Relaxed structures: Pnma MoO3(100) on Pa-3 PtAs2(100)

5 cells of MoO3(100) on 2 of PtAs2(100), with [02-1] along [011]; the film is strained by +2.9% and −2.8% in the plane and −0.5% along its normal. The learned potential PET-MAD placed the film on the substrate, for up to three pairs of terminations. DFT then relaxed up to 6 Å on each side of the interface, with the rest of the substrate held and the rest of the film rigid, and the same atoms of each slab alone.

The interface (64 As, 30 Mo, 90 O and 32 Pt atoms), relaxed in r2SCAN+rVV10:
216
Lattice="5.9958 5.9958 0 -5.9958 5.9958 0 0 0 57.6" pbc="T T F"
As -0.77 0.824 7.02
As -2.232 3.82 7.018
As 3.763 3.82 7.018
As -0.77 6.82 7.02
Pt -0.061 3.022 7.799
Pt -2.938 6.016 7.8
Pt 3.057 6.016 7.8
Pt -0.061 9.018 7.799
As 2.292 2.333 8.256
As -5.292 5.333 8.256
As 0.703 5.333 8.256
As 2.292 8.329 8.256
As -0.705 2.29 10.01
As -2.296 5.289 10.015
As 3.699 5.289 10.015
As -0.705 8.286 10.01
Pt 2.99 2.991 10.661
Pt -5.99 5.99 10.661
Pt 0.006 5.99 10.661
Pt 2.99 8.987 10.661
As 0.707 3.704 11.349
As 0.707 9.699 11.349
As -3.709 6.702 11.351
As 2.287 6.702 11.351
As -0.697 0.697 12.961
As -2.301 3.695 12.961
As 3.695 3.695 12.961
As -0.697 6.693 12.961
Pt 0 2.998 13.658
Pt -2.998 5.996 13.658
Pt 2.998 5.996 13.658
Pt 0 8.994 13.658
As 2.301 2.301 14.355
As -5.299 5.299 14.355
As 0.697 5.299 14.355
As 2.301 8.296 14.355
As -0.697 2.301 15.959
As -2.301 5.299 15.959
As 3.695 5.299 15.959
As -0.697 8.296 15.959
Pt 0 0 16.656
Pt -2.998 2.998 16.656
Pt 2.998 2.998 16.656
Pt 0 5.996 16.656
As 0.697 3.695 17.353
As -3.695 6.693 17.353
As 2.301 6.693 17.353
As 0.697 9.691 17.353
As -0.697 0.697 18.956
As -2.301 3.695 18.956
As 3.695 3.695 18.956
As -0.697 6.693 18.956
Pt 0 2.998 19.654
Pt -2.998 5.996 19.654
Pt 2.998 5.996 19.654
Pt 0 8.994 19.654
As 2.301 2.301 20.351
As -5.299 5.299 20.351
As 0.697 5.299 20.351
As 2.301 8.296 20.351
As -0.697 2.301 21.954
As -2.301 5.299 21.954
As 3.695 5.299 21.954
As -0.697 8.296 21.954
Pt 0 0 22.652
Pt -2.998 2.998 22.652
Pt 2.998 2.998 22.652
Pt 0 5.996 22.652
As 0.697 3.695 23.349
As -3.695 6.693 23.349
As 2.301 6.693 23.349
As 0.697 9.691 23.349
As 5.287 6.694 24.935
As -2.281 9.7 24.947
As -2.302 3.696 24.965
As -0.701 6.685 24.966
Pt -0.006 2.995 25.647
Pt 2.996 5.984 25.649
Pt -3.001 5.992 25.677
Pt 0.001 8.98 25.668
As 2.303 2.32 26.311
As 2.289 8.252 26.312
As 0.693 11.273 26.277
As 0.684 5.291 26.362
As -0.692 2.322 27.951
As -2.296 5.25 28.011
As 3.628 5.365 27.986
As -0.737 8.254 27.998
Pt 2.935 3.057 28.533
Pt 5.943 6.019 28.512
Pt 2.963 8.936 28.511
Pt 0.02 5.923 28.58
As -3.842 6.821 29.093
As 0.744 9.775 29.135
As 0.696 3.692 29.394
As 2.218 6.747 29.382
O -1.634 2.317 30.719
O 3.373 4.079 30.699
O -0.583 5.943 30.765
O -3.718 6.708 30.833
O 0.588 9.327 30.839
Mo -1.528 2.071 32.407
Mo 3.279 4.428 32.392
O 1.413 5.068 32.442
O 0.24 1.454 32.481
Mo -0.358 5.662 32.465
O 2.569 8.684 32.605
O 3.804 6.259 32.718
Mo -3.911 6.855 32.673
Mo 0.835 9.239 32.672
O -2.183 6.265 32.826
O -1.007 9.862 32.795
O -0.96 3.882 32.88
O 2.581 2.671 32.95
O -4.602 5.065 32.975
O 0.227 7.457 32.97
O -1.621 2.073 34.691
O 3.151 4.512 34.747
O -4.052 6.896 34.712
O 0.783 9.262 34.733
O -0.392 5.645 34.758
O 5.565 5.679 35.046
O 1.974 6.891 35.048
O 0.769 3.272 35.056
O -2.829 4.489 35.053
O -1.629 8.072 35.053
Mo 2.537 2.764 35.309
Mo -1.081 3.87 35.305
Mo -4.676 5.093 35.311
Mo 3.724 6.307 35.308
Mo 0.106 7.434 35.31
O 2.56 2.68 36.97
O -1.037 3.879 36.97
O -4.635 5.078 36.97
O 3.76 6.277 36.97
O 0.162 7.476 36.97
O 0.163 1.481 37.549
O 1.363 5.079 37.549
O -2.235 6.278 37.549
O 2.562 8.676 37.549
O -1.036 9.875 37.549
Mo 0.068 1.51 39.219
Mo 1.267 5.108 39.219
Mo -2.33 6.307 39.219
Mo 2.467 8.705 39.219
Mo -1.131 9.904 39.219
O -1.567 2.094 39.49
O 3.229 4.492 39.49
O -0.368 5.691 39.49
O -3.966 6.891 39.49
O 0.831 9.289 39.49
O 0.874 3.262 39.7
O -2.723 4.461 39.7
O 2.073 6.86 39.7
O -1.524 8.059 39.7
O -0.325 11.656 39.7
O 0.283 1.45 41.584
O 1.482 5.048 41.584
O -2.115 6.247 41.584
O 2.682 8.645 41.584
O -0.916 9.844 41.584
O -0.867 3.822 41.796
O -4.465 5.022 41.796
O 3.929 6.221 41.796
O 0.332 7.42 41.796
O -3.266 8.619 41.796
Mo 1.09 3.193 42.064
Mo -2.507 4.392 42.064
Mo 2.289 6.791 42.064
Mo -1.308 7.99 42.064
Mo -0.109 11.587 42.064
O 0.988 3.223 43.734
O -2.609 4.422 43.734
O 2.187 6.82 43.734
O -1.41 8.02 43.734
O -0.211 11.617 43.734
O -1.409 2.024 44.324
O 3.388 4.422 44.324
O -0.21 5.622 44.324
O -3.807 6.821 44.324
O 0.989 9.219 44.324
Mo -1.312 1.995 45.99
Mo 3.484 4.393 45.99
Mo -0.113 5.592 45.99
Mo -3.711 6.791 45.99
Mo 1.086 9.19 45.99
O 0.344 1.449 46.267
O 1.543 5.047 46.267
O -2.054 6.246 46.267
O 2.742 8.644 46.267
O -0.855 9.843 46.267
O -0.905 3.861 46.463
O -4.502 5.06 46.463
O 3.892 6.259 46.463
O 0.295 7.458 46.463
O -3.303 8.657 46.463
O -1.497 2.063 48.373
O 3.3 4.461 48.373
O -0.298 5.661 48.373
O -3.895 6.86 48.373
O 0.901 9.258 48.373
O 0.855 3.293 48.59
O -2.743 4.492 48.59
O 5.651 5.691 48.59
O 2.054 6.89 48.59
O -1.544 8.089 48.59
Mo 2.501 2.695 48.861
Mo -1.096 3.894 48.861
Mo -4.694 5.093 48.861
Mo 3.701 6.292 48.861
Mo 0.103 7.491 48.861
O 2.603 2.662 50.521
O -0.995 3.861 50.521
O -4.592 5.06 50.521
O 3.802 6.259 50.521
O 0.204 7.458 50.521

The strained slab of Pnma MoO3(100) alone (30 Mo and 90 O atoms), relaxed in r2SCAN+rVV10:
120
Lattice="5.9958 5.9958 0 -5.9958 5.9958 0 0 0 33.6" pbc="T T F"
O -1.481 1.985 6.994
O 3.313 4.384 6.994
O -0.285 5.583 6.994
O -3.883 6.785 6.994
O 0.91 9.178 6.995
Mo -1.384 1.957 8.655
Mo 3.412 4.356 8.655
Mo -0.185 5.555 8.655
Mo -3.783 6.753 8.655
Mo 1.014 9.152 8.655
O 0.249 1.328 8.929
O 1.448 4.924 8.928
O -2.148 6.125 8.929
O 2.647 8.521 8.928
O -0.951 9.72 8.929
O -0.994 3.765 9.138
O -4.593 4.964 9.137
O 3.8 6.163 9.137
O 0.202 7.364 9.137
O -3.394 8.561 9.137
O -1.601 1.968 11.04
O 3.196 4.366 11.04
O -0.4 5.565 11.04
O -3.999 6.764 11.039
O 0.796 9.163 11.039
O 0.737 3.163 11.245
O -2.86 4.362 11.243
O 5.534 5.561 11.244
O 1.936 6.76 11.246
O -1.66 7.962 11.245
Mo 2.42 2.694 11.52
Mo -1.178 3.893 11.519
Mo -4.775 5.092 11.519
Mo 3.62 6.291 11.519
Mo 0.022 7.49 11.52
O 2.518 2.652 13.184
O -1.08 3.851 13.184
O -4.677 5.05 13.184
O 3.717 6.249 13.184
O 0.119 7.449 13.184
O 0.121 1.453 13.763
O 1.32 5.051 13.763
O -2.277 6.25 13.763
O 2.519 8.648 13.763
O -1.078 9.847 13.763
Mo 0.026 1.482 15.432
Mo 1.225 5.08 15.432
Mo -2.373 6.279 15.432
Mo 2.424 8.677 15.432
Mo -1.174 9.876 15.432
O -1.61 2.066 15.704
O 3.186 4.464 15.704
O -0.411 5.663 15.704
O -4.008 6.862 15.704
O 0.788 9.261 15.704
O 0.832 3.234 15.913
O -2.766 4.433 15.913
O 5.628 5.633 15.913
O 2.031 6.832 15.913
O -1.567 8.031 15.913
O 0.241 1.422 17.797
O 1.44 5.02 17.797
O -2.158 6.219 17.797
O 2.639 8.617 17.797
O -0.959 9.816 17.797
O -0.91 3.795 18.009
O -4.508 4.994 18.009
O 3.886 6.193 18.009
O 0.289 7.392 18.009
O -3.308 8.591 18.009
Mo 1.047 3.165 18.278
Mo -2.55 4.364 18.278
Mo 2.247 6.763 18.278
Mo -1.351 7.962 18.278
Mo -0.152 11.559 18.278
O 0.945 3.195 19.947
O -2.652 4.394 19.947
O 2.145 6.792 19.947
O -1.453 7.992 19.947
O -0.254 11.589 19.947
O -1.452 1.996 20.537
O 3.345 4.394 20.537
O -0.252 5.594 20.537
O -3.85 6.793 20.537
O 0.947 9.191 20.537
Mo -1.355 1.967 22.204
Mo 3.441 4.365 22.204
Mo -0.156 5.564 22.204
Mo -3.753 6.763 22.204
Mo 1.043 9.162 22.204
O 0.301 1.421 22.48
O 1.5 5.019 22.48
O -2.097 6.218 22.48
O 2.7 8.616 22.48
O -0.898 9.815 22.48
O -0.947 3.833 22.677
O -4.545 5.032 22.677
O 3.849 6.231 22.677
O 0.252 7.43 22.677
O -3.346 8.629 22.677
O -1.54 2.035 24.587
O 3.257 4.433 24.587
O -0.341 5.633 24.587
O -3.938 6.832 24.587
O 0.859 9.23 24.587
O 0.812 3.265 24.803
O -2.786 4.464 24.803
O 5.609 5.663 24.803
O 2.011 6.862 24.803
O -1.586 8.061 24.803
Mo 2.459 2.667 25.074
Mo -1.139 3.866 25.074
Mo -4.736 5.065 25.074
Mo 3.658 6.264 25.074
Mo 0.06 7.463 25.074
O 2.56 2.634 26.734
O -1.038 3.833 26.734
O -4.635 5.032 26.734
O 3.759 6.231 26.734
O 0.162 7.43 26.734
